Relaxed surfaces of NbAl2 (P63/mmc)

Miller indices refer to the conventional cell with roughly a = 5.2 Å, c = 8.4 Å. A slab's termination, or an adsorbate's site, needn't be the most stable one. Unless it was free, the lattice is the bulk crystal's, which may come from another functional.

A (10-10) slab (24 Al and 12 Nb atoms), relaxed in r2SCAN:
36
Lattice="5.1161 0 0 0 8.3281 0 0 0 28.072" pbc="T T F"
Al 0 4.129 7.728
Al 1.265 6.377 8.071
Al 3.852 6.377 8.071
Al 0 1.716 8.51
Nb 2.558 3.674 8.971
Nb 2.558 0.458 9.096
Al 2.558 6.215 10.242
Nb 0 7.81 10.353
Nb 0 4.715 10.517
Al 1.232 2.104 10.916
Al 3.884 2.104 10.916
Al 2.558 0.025 11.814
Al 2.558 4.173 11.824
Al 1.25 6.271 12.597
Al 3.866 6.271 12.597
Nb 0 0.53 13.312
Al 2.558 2.087 13.301
Nb 0 3.666 13.294
Nb 2.558 4.694 14.76
Al 0 6.251 14.771
Nb 2.558 7.831 14.778
Al 1.308 2.107 15.475
Al 3.808 2.107 15.475
Al 0 0.009 16.248
Al 0 4.189 16.258
Al 1.326 6.268 17.156
Al 3.79 6.268 17.156
Nb 2.558 0.551 17.555
Nb 2.558 3.646 17.719
Al 0 2.051 17.83
Nb 0 4.622 18.976
Nb 0 7.838 19.101
Al 2.558 5.88 19.562
Al 1.293 2.213 20.001
Al 3.823 2.213 20.001
Al 2.558 8.293 20.344

A (10-10) slab (24 Al and 12 Nb atoms), relaxed in r2SCAN:
36
Lattice="5.1161 0 0 0 8.3281 0 0 0 26.6751" pbc="T T F"
Al 2.558 6.246 7.139
Nb 0 4.733 7.787
Nb 0 7.759 7.787
Al 1.203 2.082 7.97
Al 3.913 2.082 7.97
Al 2.558 0.009 8.768
Al 2.558 4.155 8.768
Al 1.281 6.246 9.684
Al 3.835 6.246 9.684
Al 2.558 2.082 10.337
Nb 0 0.488 10.385
Nb 0 3.676 10.385
Al 0 6.246 11.838
Nb 2.558 4.674 11.915
Nb 2.558 7.818 11.915
Al 1.318 2.082 12.535
Al 3.799 2.082 12.535
Al 0 0 13.338
Al 0 4.164 13.338
Al 1.318 6.246 14.14
Al 3.799 6.246 14.14
Nb 2.558 0.51 14.76
Al 0 2.082 14.837
Nb 2.558 3.654 14.76
Nb 0 4.652 16.29
Al 2.558 6.246 16.338
Nb 0 7.84 16.29
Al 1.281 2.082 16.991
Al 3.835 2.082 16.991
Al 2.558 4.173 17.907
Al 2.558 8.319 17.907
Al 1.203 6.246 18.705
Al 3.913 6.246 18.705
Nb 0 0.569 18.888
Nb 0 3.595 18.888
Al 2.558 2.082 19.536

A (11-20) slab (40 Al and 20 Nb atoms), relaxed in r2SCAN:
60
Lattice="8.3281 0 0 0 8.8613 0 0 0 27.5009" pbc="T T F"
Al 2.082 4.142 7.415
Al 6.246 4.719 7.415
Al 2.082 1.593 8.405
Al 6.246 7.268 8.405
Al 0 0 8.501
Al 4.164 0 8.501
Nb 4.621 2.998 8.847
Nb 7.871 2.998 8.847
Nb 0.457 5.863 8.847
Nb 3.707 5.863 8.847
Al 6.246 0.775 9.768
Al 2.082 8.087 9.768
Al 2.082 3.628 9.871
Al 6.246 5.233 9.871
Nb 0.509 1.484 11.202
Nb 3.655 1.484 11.202
Al 6.246 2.898 11.186
Al 0 4.431 11.238
Al 4.164 4.431 11.238
Al 2.082 5.963 11.186
Nb 4.673 7.377 11.202
Nb 7.819 7.377 11.202
Al 6.246 0.727 12.377
Al 2.082 8.134 12.377
Al 2.082 3.673 12.514
Al 6.246 5.188 12.514
Al 0 0 13.75
Al 4.164 0 13.75
Al 2.082 1.518 13.75
Nb 4.679 2.95 13.75
Nb 7.813 2.95 13.75
Nb 0.515 5.912 13.75
Nb 3.649 5.912 13.75
Al 6.246 7.344 13.75
Al 2.082 3.673 14.987
Al 6.246 5.188 14.987
Al 6.246 0.727 15.124
Al 2.082 8.134 15.124
Nb 0.509 1.484 16.299
Nb 3.655 1.484 16.299
Al 6.246 2.898 16.315
Al 0 4.431 16.263
Al 4.164 4.431 16.263
Al 2.082 5.963 16.315
Nb 4.673 7.377 16.299
Nb 7.819 7.377 16.299
Al 2.082 3.628 17.63
Al 6.246 5.233 17.63
Al 6.246 0.775 17.732
Al 2.082 8.087 17.732
Nb 4.621 2.998 18.654
Nb 7.871 2.998 18.654
Nb 0.457 5.863 18.654
Nb 3.707 5.863 18.654
Al 0 0 19
Al 4.164 0 19
Al 2.082 1.593 19.096
Al 6.246 7.268 19.096
Al 2.082 4.142 20.086
Al 6.246 4.719 20.086

A (11-22) slab (40 Al and 20 Nb atoms), relaxed in r2SCAN:
60
Lattice="8.8613 0 0 0 9.774 0 0 0 25.6781" pbc="T T F"
Al 2.874 0.348 7.387
Al 8.323 4.387 8.185
Al 5.154 9.381 8.217
Al 4.4 2.142 8.318
Al 3.415 4.842 8.291
Al 0.698 9.569 8.275
Al 0.116 6.843 8.381
Nb 7.331 1.657 8.53
Nb 5.979 6.559 8.506
Nb 1.534 2.493 8.908
Nb 2.975 7.607 8.914
Al 5.955 3.972 9.347
Al 7.357 8.775 9.408
Nb 2.938 0.405 10.437
Nb 1.507 5.281 10.448
Al 0.004 0.8 10.644
Al 3.695 3.257 10.586
Al 8.099 3.382 10.569
Al 4.43 5.712 10.605
Al 0.74 8.101 10.604
Al 5.182 8.271 10.575
Nb 5.958 1.317 10.912
Nb 7.329 6.202 10.907
Al 1.528 2.63 11.747
Al 2.906 7.523 11.749
Nb 5.907 3.976 12.585
Nb 7.391 8.871 12.566
Al 3.701 2.025 12.809
Al 0 4.418 12.839
Al 0.747 6.894 12.816
Al 4.431 9.305 12.839
Al 8.114 1.942 12.862
Al 5.161 6.811 12.869
Nb 2.955 4.86 13.093
Nb 1.471 9.739 13.112
Al 5.956 1.313 13.929
Al 7.334 6.206 13.931
Nb 1.533 2.634 14.771
Nb 2.903 7.519 14.766
Al 8.858 8.036 15.034
Al 3.679 0.565 15.103
Al 8.121 0.736 15.074
Al 4.431 3.124 15.073
Al 0.762 5.454 15.109
Al 5.166 5.579 15.092
Nb 7.354 3.555 15.23
Nb 5.924 8.431 15.241
Al 1.505 0.061 16.27
Al 2.907 4.864 16.331
Nb 5.886 1.229 16.764
Nb 7.328 6.343 16.77
Nb 1.53 7.179 17.148
Nb 2.883 2.278 17.172
Al 8.746 1.993 17.297
Al 5.447 3.994 17.387
Al 4.462 6.694 17.36
Al 8.163 9.041 17.403
Al 0.538 4.449 17.493
Al 3.707 9.229 17.461
Al 5.987 8.488 18.291

A (0001) slab (16 Al and 8 Nb atoms), relaxed in r2SCAN with the first 8 atoms held:
24
Lattice="5.1161 0 0 -2.558 4.4307 0 0 0 29.8725" pbc="T T F"
Al 0 0 12.072
Nb 2.558 1.477 12.591
Al 0 1.517 14.154
Al -1.244 3.672 14.154
Al 1.244 3.672 14.154
Nb 2.558 1.477 15.718
Al 0 0 16.236
Nb 0 2.954 16.755
Al 0 0 7.573
Nb 2.558 1.477 7.639
Nb 0 2.954 8.552
Al 1.304 0.753 9.948
Al 3.812 0.753 9.948
Al 2.558 2.925 9.948
Nb 0 2.954 11.58
Al 1.315 0.759 18.327
Al 3.801 0.759 18.327
Al 2.558 2.912 18.327
Nb 0 2.954 19.85
Al 0 0 20.414
Nb 2.558 1.477 20.908
Al 0 1.506 22.517
Al -1.254 3.678 22.517
Al 1.254 3.678 22.517

A (10-12) slab (64 Al and 32 Nb atoms), relaxed in r2SCAN:
96
Lattice="10.2322 0 0 0 12.1606 0 0 0 26.9172" pbc="T T F"
Al 10.227 1.396 7.237
Al 7.661 8.513 7.541
Al 5.086 5.823 7.829
Al 0.027 5.867 7.779
Al 8.968 10.919 8.157
Al 1.228 10.962 8.164
Al 3.904 10.971 8.246
Nb 2.499 1.198 8.301
Nb 7.724 1.211 8.298
Al 6.36 10.911 8.256
Al 1.319 3.626 8.624
Al 8.917 3.636 8.613
Nb 10.122 8.305 8.946
Nb 5.217 8.284 8.967
Al 3.835 3.617 9.069
Al 6.398 3.636 9.059
Nb 2.565 6.282 9.176
Nb 7.663 6.368 9.213
Al 2.552 8.998 9.322
Nb 5.113 1.008 9.833
Nb 0.01 0.978 9.962
Al 7.687 9.269 9.968
Al 0.01 5.401 10.339
Al 5.104 5.582 10.382
Al 2.534 11.575 10.41
Al 7.693 11.763 10.425
Al 2.456 2.262 10.812
Al 7.79 2.31 10.808
Nb 5.136 10.337 11.095
Nb 10.212 10.318 11.12
Al 1.312 7.693 11.312
Al 3.787 7.761 11.339
Al 8.93 7.595 11.402
Al 6.429 7.657 11.432
Nb 2.567 4.994 11.817
Nb 7.661 5.001 11.83
Nb 5.109 3.187 12.069
Nb 0.01 3.137 12.186
Al 3.867 0.493 12.391
Al 6.361 0.538 12.418
Al 1.26 0.457 12.467
Al 8.976 0.5 12.486
Al 0.031 5.967 12.94
Al 5.08 6.036 12.948
Nb 2.552 9.988 12.873
Nb 7.679 9.982 12.872
Al 2.56 2.457 13.451
Al 7.676 2.492 13.467
Al -0.001 8.524 13.45
Al 5.116 8.586 13.467
Nb 2.563 7.128 14.045
Nb 7.668 7.122 14.044
Al 5.147 11.143 13.977
Al 10.196 11.074 13.97
Al 3.86 4.449 14.431
Al 6.376 4.493 14.45
Al 1.245 4.411 14.5
Al 8.983 4.457 14.526
Nb 5.126 1.813 14.731
Nb 10.225 1.762 14.848
Nb 2.545 12.11 15.087
Nb 7.683 12.116 15.1
Al 1.313 9.453 15.485
Al 3.814 9.516 15.516
Al 8.903 9.349 15.578
Al 6.428 9.417 15.605
Nb 0.02 6.773 15.822
Nb 5.096 6.792 15.798
Al 2.674 2.639 16.109
Al 7.572 2.687 16.106
Al 2.577 5.348 16.492
Al 7.651 5.535 16.507
Al 10.22 11.529 16.535
Al 5.126 11.709 16.578
Al 2.571 7.841 16.949
Nb 5.126 3.971 16.955
Nb 10.229 3.942 17.084
Al 7.668 8.112 17.595
Nb 2.547 10.742 17.704
Nb 7.681 10.828 17.741
Al 8.952 1.332 17.848
Al 1.281 1.313 17.858
Nb 0.101 8.827 17.95
Nb 5.006 8.805 17.971
Al 3.801 1.314 18.304
Al 6.435 1.324 18.293
Nb 2.608 3.739 18.619
Nb 7.615 3.752 18.617
Al 9.021 6.139 18.671
Al 1.244 6.199 18.662
Al 6.344 6.148 18.753
Al 3.852 6.192 18.76
Al 5.143 11.244 19.138
Al 10.202 11.287 19.089
Al 2.545 8.597 19.376
Al 5.111 3.554 19.68

A (10-11) slab (48 Al and 24 Nb atoms), relaxed in r2SCAN:
72
Lattice="5.1161 0 0 0 18.8666 0 0 0 26.5146" pbc="T T F"
Al 1.214 11.585 7.516
Al 3.902 11.585 7.516
Al 1.342 2.04 7.587
Al 3.774 2.04 7.587
Al 0 18.519 7.619
Nb 2.558 4.557 8.522
Nb 0 14.051 8.593
Al 0 6.389 8.687
Al 2.558 15.739 8.746
Al 0 3.725 9.056
Nb 0 9.177 9.113
Nb 2.558 18.616 9.085
Al 2.558 13.034 9.233
Al 2.558 10.269 9.316
Al 0 1.17 9.706
Nb 2.558 7.522 9.883
Nb 0 16.943 9.868
Nb 2.558 2.523 10.412
Nb 0 11.953 10.404
Al 1.293 5.114 10.906
Al 3.824 5.114 10.906
Al 1.266 14.54 10.972
Al 3.85 14.54 10.972
Al 0 7.326 11.227
Al 2.558 16.742 11.252
Al 1.321 9.587 11.533
Al 3.795 9.587 11.533
Al 1.245 0.089 11.607
Al 3.872 0.089 11.607
Nb 0 2.704 12.26
Nb 2.558 12.154 12.299
Nb 2.558 7.104 12.836
Al 2.558 4.179 12.881
Al 0 13.597 12.938
Nb 0 16.542 12.897
Al 2.558 1.595 13.257
Al 0 11.028 13.257
Nb 0 5.515 13.618
Al 0 8.46 13.576
Al 2.558 17.878 13.634
Nb 2.558 14.953 13.678
Nb 2.558 9.903 14.216
Nb 0 0.487 14.255
Al 1.245 3.101 14.908
Al 3.872 3.101 14.908
Al 1.321 12.47 14.981
Al 3.795 12.47 14.981
Al 2.558 5.315 15.262
Al 0 14.731 15.287
Al 1.266 7.517 15.542
Al 3.85 7.517 15.542
Al 1.293 16.943 15.609
Al 3.824 16.943 15.609
Nb 2.558 0.668 16.103
Nb 0 10.104 16.111
Nb 0 5.113 16.646
Nb 2.558 14.534 16.632
Al 0 2.021 16.809
Al 2.558 11.788 17.198
Al 2.558 9.023 17.282
Nb 2.558 3.441 17.43
Nb 0 12.88 17.401
Al 0 18.332 17.458
Al 2.558 6.318 17.769
Al 0 15.668 17.827
Nb 0 8.006 17.922
Nb 2.558 17.5 17.993
Al 1.342 1.151 18.928
Al 3.774 1.151 18.928
Al 0 3.538 18.896
Al 1.214 10.472 18.999
Al 3.902 10.472 18.999

A (11-21) slab (40 Al and 20 Nb atoms), relaxed in r2SCAN with the first 21 atoms held:
60
Lattice="8.8613 0 0 4.4307 8.7121 0 0 0 26.9733" pbc="T T F"
Nb 2.954 1.983 11.517
Al 8.861 2.478 11.669
Nb 5.908 2.974 11.821
Al 5.189 0.123 12.247
Al 0.758 0.102 12.314
Al 10.378 4.469 12.281
Nb 5.908 5.963 12.74
Al 8.861 6.459 12.892
Nb 11.815 6.954 13.044
Al 3.672 4.103 13.47
Al 8.103 4.083 13.536
Al 7.344 8.449 13.503
Nb 7.384 1.232 13.962
Al 4.431 1.727 14.115
Nb 1.477 2.223 14.267
Al 5.948 3.717 14.726
Al 5.189 8.084 14.693
Al 9.62 8.063 14.759
Nb 10.338 5.212 15.185
Al 4.431 5.708 15.337
Nb 7.384 6.203 15.489
Al 9.135 1.524 7.421
Al 10.413 5.979 7.367
Al 8.728 7.752 8.023
Al 8.144 5.187 8.244
Nb 5.91 7.515 8.19
Al 2.822 1.223 8.373
Al 3.733 5.649 8.406
Nb 11.797 8.316 8.414
Al 4.418 3.137 9.107
Nb 7.37 2.627 9.324
Nb 10.35 3.693 9.403
Al 5.174 0.801 9.73
Al 5.978 5.153 9.677
Al 0.786 0.897 9.801
Nb 10.389 6.716 10.366
Al 4.44 7.14 10.491
Nb 7.33 7.717 10.623
Al 8.15 4.907 10.898
Al 3.686 4.75 11.02
Al 7.341 0.475 11.083
Al 11.774 7.721 15.916
Al 8.137 3.426 15.998
Al 3.66 3.282 16.081
Nb 2.914 0.466 16.391
Al 8.888 1.053 16.551
Nb 5.939 1.48 16.669
Al 5.229 7.305 17.205
Al 9.605 7.367 17.279
Al 1.537 3.023 17.453
Nb 5.946 4.561 17.478
Nb 2.964 5.534 17.701
Al 8.819 5.014 17.947
Nb 11.863 8.461 18.544
Al 7.882 2.475 18.635
Al 3.911 2.872 18.638
Al 7.293 7.016 18.605
Nb 1.49 0.664 18.857
Al 4.47 0.433 19.06
Al 4.778 6.61 19.57

A (21-30) slab (56 Al and 28 Nb atoms), relaxed in r2SCAN:
84
Lattice="8.3281 0 0 0 13.5359 0 0 0 25.9442" pbc="T T F"
Al 6.246 5.423 7.543
Al 2.082 11.121 7.463
Al 2.082 4.82 7.609
Nb 4.661 12.409 7.744
Nb 7.831 12.409 7.744
Al 4.171 9.594 7.83
Al 8.321 9.594 7.83
Al 6.246 1.502 7.876
Al 6.246 8.037 8.061
Al 2.082 13.421 8.31
Nb 0.448 6.756 8.736
Nb 3.716 6.756 8.736
Al 2.082 2.548 9.04
Al 6.246 10.549 9.006
Nb 4.674 3.91 9.246
Nb 7.818 3.91 9.246
Al 2.082 9.099 9.231
Al 0.008 1.015 9.447
Al 4.156 1.015 9.447
Al 6.246 6.326 9.881
Al 6.246 13.017 9.89
Al 2.082 4.786 10.152
Nb 0.5 11.61 10.159
Nb 3.665 11.61 10.159
Al 6.246 1.965 10.662
Nb 4.684 8.66 10.798
Nb 7.808 8.66 10.798
Al 2.082 0.523 10.954
Al 2.082 7.294 11.018
Al 0.001 5.795 11.357
Al 4.163 5.795 11.357
Al 6.246 11.107 11.517
Al 6.246 4.307 11.608
Nb 0.502 2.902 11.832
Nb 3.662 2.902 11.832
Al 2.082 9.656 11.766
Nb 4.678 13.528 12.397
Nb 7.814 13.528 12.397
Al 6.246 6.782 12.514
Al 2.082 12.146 12.632
Al 2.082 5.348 12.787
Al 0 10.635 12.972
Al 4.164 10.635 12.972
Al 6.246 2.387 13.158
Al 6.246 9.124 13.312
Al 2.082 0.953 13.431
Nb 0.514 7.743 13.547
Nb 3.65 7.743 13.547
Nb 4.666 4.833 14.112
Nb 7.826 4.833 14.112
Al 6.246 11.615 14.178
Al 2.082 3.427 14.336
Al 2.082 10.164 14.427
Al -0.001 1.94 14.587
Al 4.165 1.94 14.587
Al 6.246 0.441 14.927
Al 6.246 7.212 14.991
Nb 0.52 12.611 15.146
Nb 3.644 12.611 15.146
Al 2.082 5.769 15.282
Al 6.246 2.949 15.793
Nb 4.664 9.661 15.785
Nb 7.829 9.661 15.785
Al 2.082 1.409 16.063
Al 2.082 8.254 16.054
Al 4.172 6.719 16.497
Al 8.32 6.719 16.497
Nb 0.51 3.825 16.698
Nb 3.654 3.825 16.698
Al 6.246 12.171 16.714
Al 6.246 5.187 16.904
Al 2.082 10.722 16.938
Nb 4.612 0.978 17.209
Nb 7.88 0.978 17.209
Al 6.246 7.85 17.634
Al 2.082 13.234 17.883
Al 2.082 6.233 18.068
Al 0.007 11.677 18.114
Al 4.157 11.677 18.114
Nb 0.497 8.862 18.2
Nb 3.667 8.862 18.2
Al 6.246 2.915 18.335
Al 2.082 2.312 18.401
Al 6.246 10.149 18.481

A (20-21) slab (40 Al and 20 Nb atoms), relaxed in r2SCAN with the first 20 atoms held:
60
Lattice="5.1161 0 0 2.558 17.2353 0 0 0 24.9943" pbc="T T F"
Al 5.116 16.096 10.601
Al 2.558 5.287 10.741
Nb 2.558 11.192 10.825
Al 3.802 13.889 10.799
Al 6.43 13.889 10.799
Nb 5.116 6.788 11.182
Al 2.558 2.885 11.672
Nb 2.558 16.218 12.162
Al 3.872 9.116 12.544
Al 6.36 9.116 12.544
Nb 5.116 11.814 12.519
Al 2.558 0.483 12.602
Al 2.558 6.909 12.742
Al 1.244 4.702 12.94
Al 3.872 4.702 12.94
Al 2.558 13.335 12.882
Nb 5.116 2.004 12.966
Nb 5.116 14.836 13.323
Al 2.558 10.933 13.813
Nb 5.116 7.03 14.303
Al 5.116 3.706 7.616
Al 5.116 1.232 7.884
Al 3.771 10.257 8.146
Al 6.461 10.257 8.146
Nb 2.558 0.094 8.171
Al 5.116 14.557 8.346
Al 5.116 7.981 8.498
Al 1.278 5.729 8.595
Al 3.838 5.729 8.595
Nb 2.558 12.83 8.565
Nb 2.558 3.095 8.792
Nb 2.558 15.964 9.196
Al 5.116 12.103 9.4
Nb 2.558 8.109 10
Al 1.229 1.109 10.332
Al 3.887 1.109 10.332
Al 5.116 9.684 10.42
Nb 5.116 3.783 10.517
Nb 2.558 2.608 14.71
Al 3.855 17.191 14.742
Al 6.377 17.191 14.742
Al 2.558 8.477 14.827
Al 2.558 14.98 14.906
Al 5.116 4.149 15.086
Nb 5.116 10.056 15.092
Al 3.892 12.729 15.115
Al 6.34 12.729 15.115
Nb 2.558 5.677 15.45
Al 5.116 1.729 16.187
Nb 5.116 15.057 16.273
Nb 2.558 10.79 16.568
Nb 2.558 1.011 16.962
Al 5.116 5.938 16.973
Al 1.261 8.237 17.012
Al 3.855 8.237 17.012
Al 2.558 16.446 17.178
Nb 2.558 13.613 17.312
Al 1.346 3.626 17.357
Al 3.77 3.626 17.357
Al 5.116 12.132 17.427

A (10-13) slab (40 Al and 20 Nb atoms), relaxed in r2SCAN with the first 24 atoms held:
60
Lattice="5.1161 0 0 2.558 15.6855 0 0 0 25.928" pbc="T T F"
Al 2.558 12.778 11.046
Al 2.558 0.667 11.264
Al 5.116 4.242 11.481
Nb 2.558 8.159 12.095
Al 3.872 10.85 12.254
Al 6.36 10.85 12.254
Al 5.116 6.633 12.44
Nb 5.116 13.574 12.393
Nb 2.558 15.376 12.487
Al 1.244 2.415 12.625
Al 3.872 2.415 12.625
Nb 2.558 5.106 12.785
Al 5.116 9.023 13.399
Al 2.558 12.598 13.616
Al 2.558 0.487 13.833
Nb 5.116 4.405 14.447
Al 1.314 7.095 14.607
Al 3.802 7.095 14.607
Nb 2.558 9.82 14.745
Al 2.558 2.878 14.792
Nb 5.116 11.622 14.839
Al 3.872 14.346 14.978
Al 6.36 14.346 14.978
Nb 5.116 1.351 15.137
Al 1.269 2.655 7.377
Al 3.847 2.655 7.377
Al 5.116 13.837 7.556
Nb 2.558 15.68 7.69
Al 3.879 10.112 7.763
Al 6.353 10.112 7.763
Nb 2.558 5.262 7.965
Nb 5.116 7.298 8.078
Nb 2.558 12.61 8.318
Al 2.558 0.78 8.542
Al 5.116 4.469 8.733
Al 2.558 7.992 8.709
Nb 5.116 11.903 9.788
Al 3.82 14.575 9.866
Al 6.412 14.575 9.866
Nb 5.116 1.612 10.04
Al 2.558 10.295 10.037
Nb 2.558 3.5 10.133
Al 1.325 6.239 10.258
Al 3.791 6.239 10.258
Nb 5.116 8.83 10.419
Al 2.558 5.25 15.753
Al 5.116 8.9 15.996
Al 2.558 12.326 16.274
Nb 2.558 0.671 16.722
Nb 5.116 6.005 16.92
Al 1.26 3.349 17.124
Al 3.856 3.349 17.124
Nb 2.558 7.979 17.054
Nb 5.116 13.132 17.149
Al 2.558 14.701 17.346
Al 3.85 10.543 17.608
Al 6.382 10.543 17.608
Al 5.116 1.327 18.107
Al 2.558 5.554 18.292
Al 5.116 8.222 18.467

A (20-21) slab (80 Al and 40 Nb atoms), relaxed in r2SCAN:
120
Lattice="10.2322 0 0 2.558 17.2353 0 0 0 25.4844" pbc="T T F"
Al 10.232 3.686 7.628
Al 10.234 1.228 7.961
Al 5.114 1.755 8.089
Al 3.774 10.172 8.097
Al 6.458 10.174 8.095
Al 8.882 10.219 8.093
Al 11.581 10.219 8.091
Nb 2.636 0.175 8.197
Nb 7.596 0.184 8.195
Al 5.117 14.602 8.308
Al 10.232 14.616 8.302
Al 3.873 5.536 8.534
Al 6.36 5.54 8.537
Al 5.115 7.842 8.513
Al 10.232 7.944 8.514
Nb 2.562 12.815 8.511
Nb 7.669 12.809 8.509
Al 1.303 5.717 8.562
Al 8.929 5.717 8.563
Nb 2.459 3.053 8.893
Nb 7.773 3.056 8.893
Nb 2.56 15.953 9.2
Nb 7.673 16.035 9.232
Al 5.117 12.078 9.274
Al 10.23 12.107 9.266
Nb 2.555 8.107 9.996
Nb 7.679 8.104 9.998
Al 1.228 1.079 10.386
Al 3.889 1.121 10.393
Al 6.342 1.124 10.392
Al 9.006 1.082 10.385
Al 5.117 9.66 10.356
Al 10.232 9.707 10.371
Nb 5.116 3.763 10.491
Nb 10.232 3.755 10.518
Al 5.123 16.073 10.598
Al 10.225 16.079 10.594
Al 2.583 5.297 10.709
Al 7.65 5.296 10.71
Nb 2.558 11.206 10.749
Nb 7.673 11.206 10.749
Al 3.825 13.852 10.73
Al 6.411 13.852 10.724
Al 8.935 13.861 10.722
Al 11.525 13.86 10.729
Nb 5.117 6.756 11.222
Nb 10.231 6.762 11.228
Al 2.542 2.875 11.741
Al 7.69 2.876 11.743
Nb 2.558 16.215 12.197
Nb 7.673 16.216 12.195
Al 3.871 9.115 12.478
Al 6.361 9.116 12.479
Al 8.987 9.106 12.478
Al 11.478 9.105 12.477
Nb 5.116 11.777 12.511
Nb 10.232 11.802 12.494
Al 2.556 0.463 12.636
Al 7.676 0.464 12.634
Al 2.561 6.909 12.742
Al 7.671 6.91 12.742
Al 7.676 13.356 12.848
Al 2.556 13.354 12.851
Nb 5.116 2.041 12.974
Nb 10.232 2.016 12.99
Al 1.245 4.713 13.007
Al 3.871 4.703 13.006
Al 6.361 4.703 13.007
Al 8.987 4.713 13.008
Nb 5.117 14.838 13.29
Nb 10.232 14.839 13.287
Al 2.542 10.942 13.742
Al 7.69 10.943 13.743
Nb 5.116 7.063 14.263
Nb 10.233 7.057 14.256
Nb 2.559 2.612 14.736
Nb 7.674 2.612 14.736
Al 2.582 8.522 14.774
Al 7.65 8.521 14.775
Al 3.856 17.193 14.763
Al 6.38 17.202 14.761
Al 8.965 17.202 14.754
Al 11.497 17.193 14.756
Al 2.565 14.975 14.891
Al 7.667 14.981 14.887
Nb 5.116 10.055 14.993
Nb 10.233 10.064 14.967
Al 10.232 4.112 15.113
Al 5.115 4.159 15.128
Al 3.89 12.695 15.092
Al 6.344 12.698 15.091
Al 9.005 12.74 15.099
Al 11.458 12.736 15.1
Nb 2.553 5.715 15.487
Nb 7.678 5.711 15.488
Al 5.115 1.741 16.21
Al 10.234 1.711 16.218
Nb 5.117 15.019 16.253
Nb 10.231 15.101 16.285
Nb 2.459 10.762 16.592
Nb 7.773 10.765 16.592
Al 1.303 8.102 16.921
Al 8.929 8.102 16.923
Al 3.872 8.278 16.948
Nb 2.563 1.01 16.976
Nb 7.67 1.003 16.973
Al 10.232 5.875 16.97
Al 5.117 5.977 16.971
Al 6.359 8.282 16.95
Al 2.559 16.438 17.182
Al 7.673 16.452 17.176
Nb 2.636 13.634 17.29
Nb 7.597 13.643 17.287
Al 1.35 3.6 17.392
Al 3.775 3.645 17.389
Al 6.459 3.646 17.387
Al 8.884 3.599 17.393
Al 5.119 12.063 17.395
Al 10.23 12.591 17.524
Al 10.233 10.133 17.856

A (11-20) slab (32 Al and 16 Nb atoms), relaxed in RPBE:
48
Lattice="8.4189 0 0 0 8.9522 0 0 0 25.045" pbc="T T F"
Al 2.105 4.192 7.437
Al 6.314 4.76 7.437
Al 2.105 1.62 8.397
Al 6.314 7.333 8.397
Al 0 0 8.472
Al 4.209 0 8.472
Nb 4.657 3.04 8.878
Nb 7.971 3.04 8.878
Nb 0.448 5.912 8.878
Nb 3.762 5.912 8.878
Al 6.314 0.8 9.749
Al 2.105 8.152 9.749
Al 2.105 3.653 9.939
Al 6.314 5.299 9.939
Nb 0.508 1.51 11.21
Nb 3.701 1.51 11.21
Al 6.314 2.923 11.237
Al 2.105 6.029 11.237
Nb 4.718 7.442 11.21
Nb 7.911 7.442 11.21
Al 0 4.476 11.324
Al 4.209 4.476 11.324
Al 6.314 0.702 12.361
Al 2.105 8.25 12.361
Al 2.105 3.774 12.684
Al 6.314 5.178 12.684
Al 0 0 13.721
Al 4.209 0 13.721
Al 2.105 1.553 13.808
Nb 4.718 2.966 13.835
Nb 7.911 2.966 13.835
Nb 0.508 5.986 13.835
Nb 3.701 5.986 13.835
Al 6.314 7.399 13.808
Al 6.314 0.823 15.106
Al 2.105 8.129 15.106
Al 2.105 3.676 15.296
Al 6.314 5.276 15.296
Nb 0.448 1.436 16.167
Nb 3.762 1.436 16.167
Nb 4.657 7.516 16.167
Nb 7.971 7.516 16.167
Al 6.314 2.856 16.648
Al 0 4.476 16.573
Al 4.209 4.476 16.573
Al 2.105 6.096 16.648
Al 6.314 0.284 17.608
Al 2.105 8.668 17.608

A (11-20) slab with H added as an adsorbate (32 Al, 1 H and 16 Nb atoms), relaxed in RPBE with the first 26 atoms held:
49
Lattice="8.4189 0 0 0 8.9522 0 0 0 25.045" pbc="T T F"
Al 2.105 4.192 6.187
Al 6.314 4.76 6.187
Al 2.105 1.62 7.147
Al 6.314 7.333 7.147
Al 0 0 7.222
Al 4.209 0 7.222
Nb 4.657 3.04 7.628
Nb 7.971 3.04 7.628
Nb 0.448 5.912 7.628
Nb 3.762 5.912 7.628
Al 6.314 0.8 8.499
Al 2.105 8.152 8.499
Al 2.105 3.653 8.689
Al 6.314 5.299 8.689
Nb 0.508 1.51 9.96
Nb 3.701 1.51 9.96
Al 6.314 2.923 9.987
Al 2.105 6.029 9.987
Nb 4.718 7.442 9.96
Nb 7.911 7.442 9.96
Al 0 4.476 10.074
Al 4.209 4.476 10.074
Al 6.314 0.702 11.111
Al 2.105 8.25 11.111
Al 2.105 3.774 11.434
Al 6.314 5.178 11.434
Al 6.314 7.403 12.549
Al 0.002 8.947 12.482
Al 4.207 8.947 12.482
Al 2.105 1.551 12.568
Nb 4.708 2.962 12.574
Nb 7.92 2.962 12.574
Nb 0.505 5.993 12.58
Nb 3.704 5.993 12.58
Al 6.314 0.854 13.834
Al 2.105 8.131 13.871
Al 2.105 3.683 14.039
Al 6.314 5.244 14.007
Nb 0.445 1.444 14.933
Nb 3.764 1.444 14.933
Nb 4.732 7.515 14.951
Nb 7.897 7.515 14.951
Al 0.006 4.473 15.313
Al 4.204 4.473 15.313
Al 6.314 2.906 15.364
Al 2.105 6.104 15.418
H 6.314 7.056 16.015
Al 6.314 0.427 16.337
Al 2.105 8.664 16.384
